Relaxed structures from a DFT study of Zn at the coincidence interface of Rh(111) with Ti-terminated TiN(111)

They can include metastable forms and reference structures, such as a clean host or a free molecule. Learned potentials proposed many of the starting structures, and made any amorphous part.

A periodic cell (N39Rh95Ti52Zn), relaxed in r2SCAN with the first 42 atoms held:
187
Lattice="10.7495 0 0 -5.3747 9.3093 0 5.3747 -3.1031 22.6404" pbc="T T T"
N -0.007 6.211 18.443
N 8.236 -2.382 18.465
N 11.131 -1.672 18.489
N 14.062 -0.972 18.465
N 6.213 -0.243 18.474
N 9.096 0.505 18.489
N 11.999 1.18 18.489
N 4.157 1.887 18.52
N 7.029 2.67 18.52
N 9.928 3.368 18.465
N 2.043 4.051 18.474
N 4.915 4.766 18.52
N 7.847 5.515 18.474
Ti 10.742 0.004 19.644
Ti 12.8 -2.107 19.669
Ti 4.987 -1.451 19.657
Ti 7.885 -0.723 19.669
Ti 2.906 0.68 19.663
Ti 5.868 1.402 19.665
Ti 8.7 2.19 19.663
Ti 11.541 2.843 19.669
Ti 3.639 3.527 19.665
Ti 6.594 4.395 19.665
Ti 9.505 5.058 19.657
Ti 1.61 5.716 19.657
Ti 4.495 6.453 19.663
Rh 3.951 -0.752 21.787
Rh 6.628 -0.761 21.791
Rh 9.431 -0.79 21.755
Rh 12.085 -0.733 21.755
Rh 8.003 1.464 21.804
Rh 10.709 1.537 21.755
Rh 2.626 1.647 21.804
Rh 9.418 3.81 21.787
Rh 1.387 3.95 21.791
Rh 8.087 6.134 21.791
Rh -0.007 6.211 21.763
Rh 5.473 6.212 21.804
Rh 2.733 6.264 21.787
Rh 5.28 1.582 21.918
Rh 6.732 3.795 21.918
Rh 4.089 3.946 21.918
Rh -0.022 1.541 1.428
Rh 8.063 1.532 1.412
Rh 2.666 1.56 1.409
Rh 5.389 1.554 1.404
Rh -1.387 3.88 1.45
Rh 1.301 3.859 1.438
Rh 4.016 3.865 1.406
Rh 6.704 3.899 1.405
Rh 2.708 6.176 1.446
Rh 5.384 6.224 1.409
Rh -2.692 6.254 1.436
Rh 1.38 8.511 1.437
Rh 4.05 8.519 1.422
Rh -4.033 8.562 1.421
Rh -1.331 8.574 1.448
Rh -0.002 6.21 1.48
Rh 1.335 0.787 3.608
Rh 4.035 0.789 3.615
Rh 6.724 0.779 3.602
Rh 9.399 0.77 3.613
Rh -0.019 3.097 3.619
Rh 2.684 3.102 3.614
Rh 5.371 3.103 3.608
Rh 8.043 3.1 3.614
Rh -1.359 5.43 3.619
Rh 1.344 5.423 3.628
Rh 4.039 5.422 3.614
Rh 6.714 5.436 3.611
Rh 2.698 7.748 3.621
Rh -2.685 7.778 3.617
Rh 0.005 7.769 3.627
Rh 5.382 7.76 3.615
Rh 2.687 0 5.801
Rh 5.384 0.003 5.809
Rh 8.07 0.008 5.802
Rh 10.75 0.003 5.807
Rh 1.337 2.31 5.802
Rh 4.032 2.312 5.81
Rh 6.72 2.329 5.803
Rh 9.401 2.329 5.809
Rh -0.014 4.649 5.789
Rh 2.683 4.635 5.801
Rh 5.366 4.654 5.805
Rh 8.05 4.667 5.795
Rh -1.345 6.992 5.789
Rh 1.35 6.983 5.796
Rh 4.032 6.98 5.808
Rh 6.712 6.994 5.804
Rh 0.013 6.198 7.939
Zn 4.063 -0.762 7.989
Rh 6.776 -0.772 7.974
Rh 9.416 -0.79 8.013
Rh 12.087 -0.763 8.005
Rh 2.701 1.55 8.009
Rh 10.734 1.55 8.011
Rh 5.401 1.575 7.996
Rh 8.052 1.568 8.008
Rh 1.328 3.839 7.972
Rh 4.03 3.846 7.998
Rh 6.698 3.893 7.997
Rh 9.367 3.907 7.977
Rh 2.689 6.163 7.982
Rh 5.364 6.191 8.011
Rh 8.032 6.227 7.968
Rh 1.3 5.366 10.142
Rh -1.347 5.529 10.143
Rh -0.094 3.104 10.246
Rh 0.105 7.735 10.154
Rh -2.609 7.848 10.238
Rh 9.416 0.74 10.299
Rh 1.33 0.788 10.301
Rh 4.127 0.757 10.287
Rh 6.793 0.76 10.271
Rh 2.646 3.052 10.272
Rh 5.381 3.107 10.303
Rh 8.039 3.184 10.26
Rh 3.998 5.368 10.259
Rh 6.713 5.505 10.271
Rh 2.76 7.667 10.261
Rh 5.42 7.776 10.309
Ti 4.855 -1.385 12.387
Ti 7.821 -0.671 12.393
Ti 10.735 0.005 12.412
Ti 2.847 0.735 12.393
Ti 5.748 1.463 12.405
Ti 8.679 2.116 12.384
Ti 0.861 2.867 12.393
Ti 3.749 3.609 12.4
Ti 6.601 4.265 12.401
Ti 9.505 4.928 12.391
Ti 1.711 5.795 12.392
Ti 4.563 6.477 12.391
Ti 7.402 7.138 12.38
N 0.438 4.555 13.535
N -1.678 6.652 13.535
N 1.196 7.434 13.537
N 9.48 -1.169 13.567
N 12.384 -0.492 13.566
N 4.518 0.257 13.586
N 7.418 0.982 13.593
N 10.35 1.684 13.566
N 2.496 2.396 13.592
N 5.364 3.11 13.616
N 8.257 3.804 13.582
N 3.311 5.272 13.581
N 6.18 5.955 13.589
Ti -0.014 6.213 14.741
Ti 11.142 -1.671 14.788
Ti 3.287 -0.96 14.772
Ti 6.183 -0.225 14.772
Ti 9.085 0.498 14.789
Ti 11.99 1.193 14.79
Ti 4.13 1.911 14.786
Ti 7.021 2.642 14.787
Ti 9.924 3.345 14.772
Ti 2.065 4.069 14.77
Ti 4.942 4.778 14.786
Ti 7.839 5.487 14.771
Ti 2.881 6.942 14.776
N 12.8 -2.152 16.023
N 4.949 -1.429 16.013
N 7.841 -0.7 16.023
N 10.74 0.006 16.027
N 2.889 0.712 16.033
N 5.781 1.441 16.044
N 8.68 2.163 16.033
N 11.578 2.869 16.023
N 3.712 3.584 16.044
N 6.602 4.303 16.044
N 9.502 5.018 16.012
N 1.642 5.739 16.012
N 4.527 6.452 16.033
Ti 6.6 -1.898 17.272
Ti 9.49 -1.181 17.266
Ti 12.394 -0.486 17.266
Ti 4.546 0.236 17.286
Ti 7.445 0.97 17.284
Ti 10.339 1.683 17.266
Ti 2.476 2.379 17.284
Ti 5.368 3.109 17.315
Ti 8.264 3.835 17.285
Ti 0.414 4.543 17.271
Ti 3.289 5.254 17.286
Ti 6.18 5.976 17.282
Ti 9.085 6.68 17.271

A periodic cell (N39Rh95Ti52Zn), relaxed in r2SCAN with the first 42 atoms held:
187
Lattice="10.7495 0 0 -5.3747 9.3093 0 5.3747 -3.1031 22.6404" pbc="T T T"
N -0.007 6.211 18.443
N 8.236 -2.382 18.465
N 11.131 -1.672 18.489
N 14.062 -0.972 18.465
N 6.213 -0.243 18.474
N 9.096 0.505 18.489
N 11.999 1.18 18.489
N 4.157 1.887 18.52
N 7.029 2.67 18.52
N 9.928 3.368 18.465
N 2.043 4.051 18.474
N 4.915 4.766 18.52
N 7.847 5.515 18.474
Ti 10.742 0.004 19.644
Ti 12.8 -2.107 19.669
Ti 4.987 -1.451 19.657
Ti 7.885 -0.723 19.669
Ti 2.906 0.68 19.663
Ti 5.868 1.402 19.665
Ti 8.7 2.19 19.663
Ti 11.541 2.843 19.669
Ti 3.639 3.527 19.665
Ti 6.594 4.395 19.665
Ti 9.505 5.058 19.657
Ti 1.61 5.716 19.657
Ti 4.495 6.453 19.663
Rh 3.951 -0.752 21.787
Rh 6.628 -0.761 21.791
Rh 9.431 -0.79 21.755
Rh 12.085 -0.733 21.755
Rh 8.003 1.464 21.804
Rh 10.709 1.537 21.755
Rh 2.626 1.647 21.804
Rh 9.418 3.81 21.787
Rh 1.387 3.95 21.791
Rh 8.087 6.134 21.791
Rh -0.007 6.211 21.763
Rh 5.473 6.212 21.804
Rh 2.733 6.264 21.787
Rh 5.28 1.582 21.918
Rh 6.732 3.795 21.918
Rh 4.089 3.946 21.918
Rh -0.031 1.542 1.42
Rh 8.062 1.534 1.409
Rh 2.663 1.558 1.409
Rh 5.387 1.553 1.406
Rh -1.391 3.874 1.444
Rh 1.297 3.858 1.442
Rh 4.015 3.863 1.405
Rh 6.704 3.896 1.405
Rh 2.704 6.175 1.444
Rh 5.378 6.221 1.416
Rh -2.69 6.252 1.442
Rh 1.377 8.513 1.439
Rh 4.045 8.521 1.423
Rh -4.036 8.565 1.427
Rh -1.332 8.575 1.444
Rh -0.005 6.21 1.479
Rh 1.334 0.779 3.607
Rh 4.029 0.792 3.615
Rh 6.715 0.774 3.611
Rh 9.396 0.77 3.615
Rh -0.022 3.097 3.62
Rh 2.677 3.103 3.612
Rh 5.367 3.103 3.607
Rh 8.042 3.098 3.617
Rh -1.367 5.436 3.618
Rh 1.339 5.417 3.624
Rh 4.04 5.423 3.606
Rh 6.711 5.435 3.611
Rh 2.694 7.746 3.621
Rh -2.691 7.777 3.618
Rh 0.003 7.765 3.627
Rh 5.376 7.76 3.615
Rh 2.678 0.003 5.805
Rh 5.382 0.004 5.8
Rh 8.07 0.003 5.807
Rh 10.745 0.003 5.812
Rh 1.334 2.317 5.806
Rh 4.022 2.322 5.807
Rh 6.715 2.334 5.807
Rh 9.402 2.33 5.812
Rh -0.015 4.647 5.793
Rh 2.678 4.638 5.795
Rh 5.357 4.656 5.8
Rh 8.042 4.666 5.796
Rh -1.356 6.985 5.79
Rh 1.346 6.971 5.795
Rh 4.025 6.973 5.804
Rh 6.699 6.992 5.807
Rh -0.019 6.214 7.935
Rh 4.065 -0.762 7.981
Rh 6.749 -0.78 7.977
Rh 9.405 -0.803 8.014
Rh 12.095 -0.757 8.011
Rh 2.717 1.524 8.005
Rh 10.716 1.537 8.015
Rh 5.389 1.557 7.999
Rh 8.05 1.566 8.01
Zn 1.315 3.816 7.979
Rh 4.032 3.845 7.993
Rh 6.684 3.891 7.996
Rh 9.343 3.897 7.983
Rh 2.677 6.162 7.974
Rh 5.348 6.183 8.005
Rh 8.031 6.234 7.971
Rh 1.266 5.31 10.132
Rh -1.372 5.499 10.143
Rh 0.084 7.711 10.152
Rh -2.645 7.839 10.247
Rh 4.112 0.748 10.274
Rh 6.777 0.744 10.264
Rh 9.386 0.72 10.305
Rh 1.301 0.796 10.305
Rh 2.628 3.045 10.269
Rh -0.136 3.079 10.272
Rh 5.362 3.094 10.301
Rh 8.008 3.164 10.267
Rh 3.963 5.353 10.263
Rh 6.687 5.495 10.264
Rh 2.727 7.651 10.26
Rh 5.395 7.772 10.297
Ti 4.87 -1.386 12.394
Ti 7.83 -0.667 12.394
Ti 10.742 0.005 12.412
Ti 2.851 0.733 12.388
Ti 5.75 1.462 12.404
Ti 8.688 2.119 12.386
Ti 0.867 2.876 12.392
Ti 3.748 3.599 12.397
Ti 6.605 4.261 12.402
Ti 9.515 4.936 12.4
Ti 1.718 5.805 12.376
Ti 4.569 6.474 12.384
Ti 7.408 7.13 12.393
N 0.446 4.559 13.536
N -1.67 6.655 13.537
N 1.204 7.436 13.539
N 9.486 -1.17 13.565
N 12.389 -0.494 13.567
N 4.522 0.257 13.586
N 7.424 0.983 13.591
N 10.356 1.684 13.565
N 2.499 2.393 13.59
N 5.367 3.109 13.614
N 8.264 3.806 13.582
N 3.311 5.27 13.577
N 6.181 5.951 13.59
Ti -0.007 6.213 14.743
Ti 11.144 -1.672 14.788
Ti 3.29 -0.959 14.774
Ti 6.189 -0.223 14.773
Ti 9.089 0.497 14.792
Ti 11.994 1.192 14.791
Ti 4.133 1.911 14.787
Ti 7.025 2.641 14.785
Ti 9.929 3.345 14.773
Ti 2.069 4.069 14.767
Ti 4.945 4.778 14.783
Ti 7.843 5.486 14.773
Ti 2.885 6.942 14.771
N 12.802 -2.151 16.023
N 4.952 -1.428 16.013
N 7.844 -0.7 16.023
N 10.743 0.006 16.028
N 2.892 0.712 16.033
N 5.784 1.441 16.045
N 8.683 2.163 16.033
N 11.582 2.87 16.023
N 3.714 3.583 16.044
N 6.604 4.303 16.044
N 9.506 5.018 16.012
N 1.645 5.739 16.012
N 4.529 6.452 16.032
Ti 6.602 -1.898 17.271
Ti 9.491 -1.18 17.265
Ti 12.395 -0.486 17.267
Ti 4.547 0.236 17.286
Ti 7.445 0.971 17.285
Ti 10.341 1.683 17.267
Ti 2.477 2.379 17.284
Ti 5.368 3.109 17.314
Ti 8.265 3.834 17.285
Ti 0.415 4.543 17.272
Ti 3.29 5.254 17.285
Ti 6.181 5.976 17.283
Ti 9.086 6.68 17.272

A periodic cell (N39Rh95Ti52Zn), relaxed in r2SCAN with the first 42 atoms held:
187
Lattice="10.7495 0 0 -5.3747 9.3093 0 5.3747 -3.1031 22.6404" pbc="T T T"
N -0.007 6.211 18.443
N 8.236 -2.382 18.465
N 11.131 -1.672 18.489
N 14.062 -0.972 18.465
N 6.213 -0.243 18.474
N 9.096 0.505 18.489
N 11.999 1.18 18.489
N 4.157 1.887 18.52
N 7.029 2.67 18.52
N 9.928 3.368 18.465
N 2.043 4.051 18.474
N 4.915 4.766 18.52
N 7.847 5.515 18.474
Ti 10.742 0.004 19.644
Ti 12.8 -2.107 19.669
Ti 4.987 -1.451 19.657
Ti 7.885 -0.723 19.669
Ti 2.906 0.68 19.663
Ti 5.868 1.402 19.665
Ti 8.7 2.19 19.663
Ti 11.541 2.843 19.669
Ti 3.639 3.527 19.665
Ti 6.594 4.395 19.665
Ti 9.505 5.058 19.657
Ti 1.61 5.716 19.657
Ti 4.495 6.453 19.663
Rh 3.951 -0.752 21.787
Rh 6.628 -0.761 21.791
Rh 9.431 -0.79 21.755
Rh 12.085 -0.733 21.755
Rh 8.003 1.464 21.804
Rh 10.709 1.537 21.755
Rh 2.626 1.647 21.804
Rh 9.418 3.81 21.787
Rh 1.387 3.95 21.791
Rh 8.087 6.134 21.791
Rh -0.007 6.211 21.763
Rh 5.473 6.212 21.804
Rh 2.733 6.264 21.787
Rh 5.28 1.582 21.918
Rh 6.732 3.795 21.918
Rh 4.089 3.946 21.918
Rh -0.031 1.543 1.421
Rh 8.061 1.536 1.407
Rh 2.659 1.56 1.407
Rh 5.386 1.557 1.409
Rh -1.395 3.876 1.448
Rh 1.3 3.86 1.444
Rh 4.014 3.868 1.404
Rh 6.701 3.902 1.404
Rh 2.706 6.18 1.445
Rh 5.381 6.227 1.41
Rh -2.696 6.258 1.436
Rh 1.378 8.516 1.437
Rh 4.046 8.523 1.423
Rh -4.037 8.566 1.423
Rh -1.337 8.578 1.443
Rh -0.006 6.217 1.484
Rh 1.332 0.789 3.614
Rh 4.028 0.797 3.611
Rh 6.711 0.781 3.611
Rh 9.391 0.774 3.614
Rh -0.027 3.101 3.618
Rh 2.672 3.108 3.603
Rh 5.366 3.106 3.606
Rh 8.042 3.108 3.606
Rh -1.365 5.439 3.624
Rh 1.337 5.425 3.625
Rh 4.034 5.425 3.615
Rh 6.707 5.439 3.612
Rh -2.694 7.783 3.619
Rh 0 7.766 3.619
Rh 2.693 7.754 3.621
Rh 5.374 7.764 3.614
Rh 2.684 0.012 5.807
Rh 5.378 0.017 5.799
Rh 8.061 0.014 5.806
Rh 10.74 0.009 5.813
Rh 1.331 2.324 5.799
Rh 4.025 2.327 5.802
Rh 6.705 2.334 5.811
Rh 9.388 2.338 5.805
Rh 2.672 4.64 5.794
Rh -0.02 4.653 5.795
Rh 5.355 4.653 5.807
Rh 8.037 4.666 5.795
Rh -1.353 7 5.789
Rh 1.339 6.985 5.788
Rh 4.02 6.984 5.808
Rh 6.698 6.997 5.804
Rh -0.01 6.219 7.936
Rh 4.05 -0.756 7.973
Rh 6.755 -0.774 7.97
Rh 9.405 -0.782 8.014
Rh 12.096 -0.754 8.013
Rh 2.688 1.554 8.001
Zn 5.394 1.564 8.029
Rh 8.059 1.569 8.01
Rh 10.725 1.56 8.014
Rh 1.32 3.848 7.971
Rh 4.014 3.871 7.991
Rh 6.688 3.911 7.99
Rh 9.349 3.905 7.978
Rh 2.676 6.168 7.981
Rh 5.351 6.195 8.012
Rh 8.028 6.243 7.973
Rh 1.272 5.379 10.139
Rh -1.372 5.528 10.14
Rh 0.074 7.749 10.137
Rh -0.113 3.11 10.249
Rh 6.79 0.75 10.291
Rh 9.403 0.742 10.307
Rh 1.305 0.805 10.306
Rh 4.11 0.789 10.266
Rh 2.636 3.059 10.262
Rh 5.371 3.109 10.309
Rh 8.018 3.181 10.266
Rh 3.978 5.375 10.271
Rh 6.694 5.511 10.277
Rh 2.735 7.673 10.254
Rh 5.401 7.786 10.295
Rh -2.647 7.863 10.256
Ti 4.873 -1.397 12.395
Ti 7.831 -0.667 12.394
Ti 10.743 0.004 12.413
Ti 2.856 0.726 12.381
Ti 5.747 1.463 12.399
Ti 8.685 2.117 12.39
Ti 0.865 2.865 12.392
Ti 3.75 3.602 12.406
Ti 6.604 4.262 12.403
Ti 9.514 4.926 12.392
Ti 1.722 5.79 12.394
Ti 4.569 6.474 12.39
Ti 7.412 7.128 12.394
N 0.445 4.552 13.537
N -1.67 6.648 13.538
N 1.206 7.431 13.537
N 9.487 -1.17 13.568
N 12.391 -0.496 13.566
N 4.524 0.249 13.581
N 7.424 0.982 13.593
N 10.355 1.682 13.567
N 2.5 2.389 13.588
N 5.367 3.109 13.616
N 8.262 3.804 13.583
N 3.317 5.268 13.585
N 6.182 5.951 13.594
Ti -0.008 6.21 14.743
Ti 11.144 -1.673 14.791
Ti 3.29 -0.96 14.774
Ti 6.188 -0.226 14.77
Ti 9.091 0.496 14.793
Ti 11.994 1.191 14.789
Ti 4.133 1.905 14.783
Ti 7.023 2.639 14.786
Ti 9.929 3.343 14.773
Ti 2.07 4.064 14.772
Ti 4.945 4.776 14.788
Ti 7.846 5.484 14.773
Ti 2.884 6.941 14.773
N 12.803 -2.153 16.024
N 4.952 -1.431 16.013
N 7.844 -0.701 16.024
N 10.743 0.005 16.029
N 2.892 0.71 16.033
N 5.784 1.44 16.045
N 8.682 2.162 16.034
N 11.581 2.868 16.023
N 3.715 3.581 16.044
N 6.604 4.302 16.045
N 9.506 5.017 16.013
N 1.646 5.736 16.013
N 4.529 6.451 16.034
Ti 6.602 -1.899 17.272
Ti 9.492 -1.181 17.267
Ti 12.395 -0.486 17.266
Ti 4.548 0.236 17.285
Ti 7.445 0.97 17.284
Ti 10.341 1.682 17.267
Ti 2.477 2.377 17.283
Ti 5.368 3.107 17.315
Ti 8.265 3.834 17.286
Ti 0.415 4.543 17.272
Ti 3.291 5.254 17.287
Ti 6.182 5.976 17.284
Ti 9.086 6.679 17.273

A periodic cell (N39Rh95Ti52Zn), relaxed in r2SCAN with the first 42 atoms held:
187
Lattice="10.7495 0 0 -5.3747 9.3093 0 5.3747 -3.1031 22.6404" pbc="T T T"
N -0.007 6.211 18.443
N 8.236 -2.382 18.465
N 11.131 -1.672 18.489
N 14.062 -0.972 18.465
N 6.213 -0.243 18.474
N 9.096 0.505 18.489
N 11.999 1.18 18.489
N 4.157 1.887 18.52
N 7.029 2.67 18.52
N 9.928 3.368 18.465
N 2.043 4.051 18.474
N 4.915 4.766 18.52
N 7.847 5.515 18.474
Ti 10.742 0.004 19.644
Ti 12.8 -2.107 19.669
Ti 4.987 -1.451 19.657
Ti 7.885 -0.723 19.669
Ti 2.906 0.68 19.663
Ti 5.868 1.402 19.665
Ti 8.7 2.19 19.663
Ti 11.541 2.843 19.669
Ti 3.639 3.527 19.665
Ti 6.594 4.395 19.665
Ti 9.505 5.058 19.657
Ti 1.61 5.716 19.657
Ti 4.495 6.453 19.663
Rh 3.951 -0.752 21.787
Rh 6.628 -0.761 21.791
Rh 9.431 -0.79 21.755
Rh 12.085 -0.733 21.755
Rh 8.003 1.464 21.804
Rh 10.709 1.537 21.755
Rh 2.626 1.647 21.804
Rh 9.418 3.81 21.787
Rh 1.387 3.95 21.791
Rh 8.087 6.134 21.791
Rh -0.007 6.211 21.763
Rh 5.473 6.212 21.804
Rh 2.733 6.264 21.787
Rh 5.28 1.582 21.918
Rh 6.732 3.795 21.918
Rh 4.089 3.946 21.918
Rh -0.029 1.55 1.427
Rh 8.061 1.538 1.408
Rh 2.663 1.563 1.409
Rh 5.387 1.558 1.406
Rh -1.393 3.88 1.443
Rh 1.299 3.863 1.438
Rh 4.015 3.868 1.407
Rh 6.703 3.901 1.406
Rh 2.707 6.177 1.445
Rh 5.383 6.225 1.409
Rh -2.693 6.256 1.436
Rh 1.376 8.517 1.437
Rh 4.045 8.522 1.427
Rh -4.031 8.564 1.427
Rh -1.332 8.579 1.443
Rh -0.006 6.212 1.483
Rh 1.334 0.791 3.613
Rh 4.03 0.796 3.615
Rh 6.714 0.78 3.613
Rh 9.395 0.775 3.612
Rh -0.024 3.098 3.613
Rh 2.679 3.109 3.614
Rh 5.369 3.11 3.606
Rh 8.042 3.106 3.616
Rh -1.358 5.44 3.626
Rh 1.339 5.428 3.626
Rh 4.036 5.427 3.616
Rh 6.713 5.441 3.613
Rh -2.694 7.786 3.613
Rh 0.002 7.77 3.626
Rh 2.701 7.755 3.614
Rh 5.379 7.765 3.613
Rh 2.682 0.005 5.805
Rh 5.384 0.01 5.801
Rh 8.071 0.009 5.802
Rh 10.743 0.007 5.813
Rh 1.33 2.321 5.803
Rh 4.027 2.326 5.807
Rh 6.717 2.342 5.807
Rh 9.4 2.338 5.805
Rh 2.675 4.646 5.8
Rh -0.011 4.653 5.793
Rh 5.36 4.662 5.806
Rh 8.045 4.675 5.801
Rh -1.356 6.999 5.792
Rh 1.348 6.99 5.794
Rh 4.023 6.989 5.805
Rh 6.704 7.001 5.802
Zn -0.006 6.215 7.912
Rh 9.405 -0.787 8.011
Rh 12.1 -0.753 8.012
Rh 4.055 -0.734 7.974
Rh 6.758 -0.738 7.971
Rh 2.702 1.551 8.011
Rh 5.395 1.569 8.001
Rh 8.053 1.581 8.011
Rh 10.724 1.563 8.012
Rh 1.341 3.833 7.972
Rh 4.021 3.859 8
Rh 6.692 3.904 8
Rh 9.356 3.896 7.974
Rh 2.698 6.17 7.973
Rh 5.353 6.2 8.011
Rh 8.01 6.24 7.972
Rh 1.263 5.401 10.114
Rh -1.341 5.53 10.119
Rh 0.071 7.721 10.118
Rh 1.309 0.803 10.298
Rh 4.108 0.773 10.274
Rh 6.785 0.77 10.283
Rh 9.402 0.75 10.299
Rh -0.1 3.124 10.253
Rh 2.635 3.06 10.283
Rh 5.371 3.111 10.292
Rh 8.028 3.189 10.272
Rh 3.979 5.374 10.272
Rh 6.694 5.507 10.285
Rh 2.723 7.677 10.252
Rh -2.635 7.845 10.255
Rh 5.401 7.785 10.299
Ti 4.872 -1.384 12.378
Ti 7.83 -0.674 12.395
Ti 10.74 0.002 12.411
Ti 2.85 0.733 12.388
Ti 5.749 1.461 12.405
Ti 8.68 2.114 12.387
Ti 0.859 2.861 12.396
Ti 3.75 3.6 12.403
Ti 6.603 4.262 12.405
Ti 9.5 4.923 12.377
Ti 1.725 5.779 12.378
Ti 4.569 6.472 12.39
Ti 7.408 7.132 12.396
N 0.437 4.55 13.528
N -1.669 6.653 13.529
N 1.206 7.425 13.528
N 9.485 -1.173 13.567
N 12.388 -0.495 13.567
N 4.523 0.252 13.583
N 7.421 0.979 13.595
N 10.35 1.679 13.567
N 2.497 2.39 13.594
N 5.366 3.106 13.619
N 8.26 3.803 13.584
N 3.316 5.265 13.583
N 6.181 5.95 13.594
Ti -0.01 6.21 14.729
Ti 11.143 -1.673 14.791
Ti 3.291 -0.961 14.771
Ti 6.187 -0.23 14.771
Ti 9.088 0.495 14.79
Ti 11.992 1.19 14.791
Ti 4.132 1.907 14.786
Ti 7.023 2.638 14.787
Ti 9.926 3.344 14.771
Ti 2.067 4.065 14.771
Ti 4.944 4.775 14.787
Ti 7.845 5.485 14.773
Ti 2.881 6.938 14.771
N 12.803 -2.153 16.023
N 4.951 -1.432 16.01
N 7.843 -0.703 16.023
N 10.741 0.004 16.028
N 2.891 0.709 16.033
N 5.783 1.438 16.045
N 8.682 2.162 16.034
N 11.579 2.868 16.023
N 3.713 3.581 16.045
N 6.604 4.302 16.045
N 9.506 5.017 16.01
N 1.643 5.736 16.01
N 4.528 6.45 16.034
Ti 6.601 -1.899 17.271
Ti 9.491 -1.182 17.266
Ti 12.395 -0.487 17.266
Ti 4.547 0.236 17.286
Ti 7.445 0.969 17.284
Ti 10.34 1.682 17.266
Ti 2.476 2.378 17.284
Ti 5.368 3.108 17.316
Ti 8.264 3.834 17.285
Ti 0.415 4.543 17.271
Ti 3.291 5.253 17.286
Ti 6.182 5.975 17.284
Ti 9.087 6.679 17.27
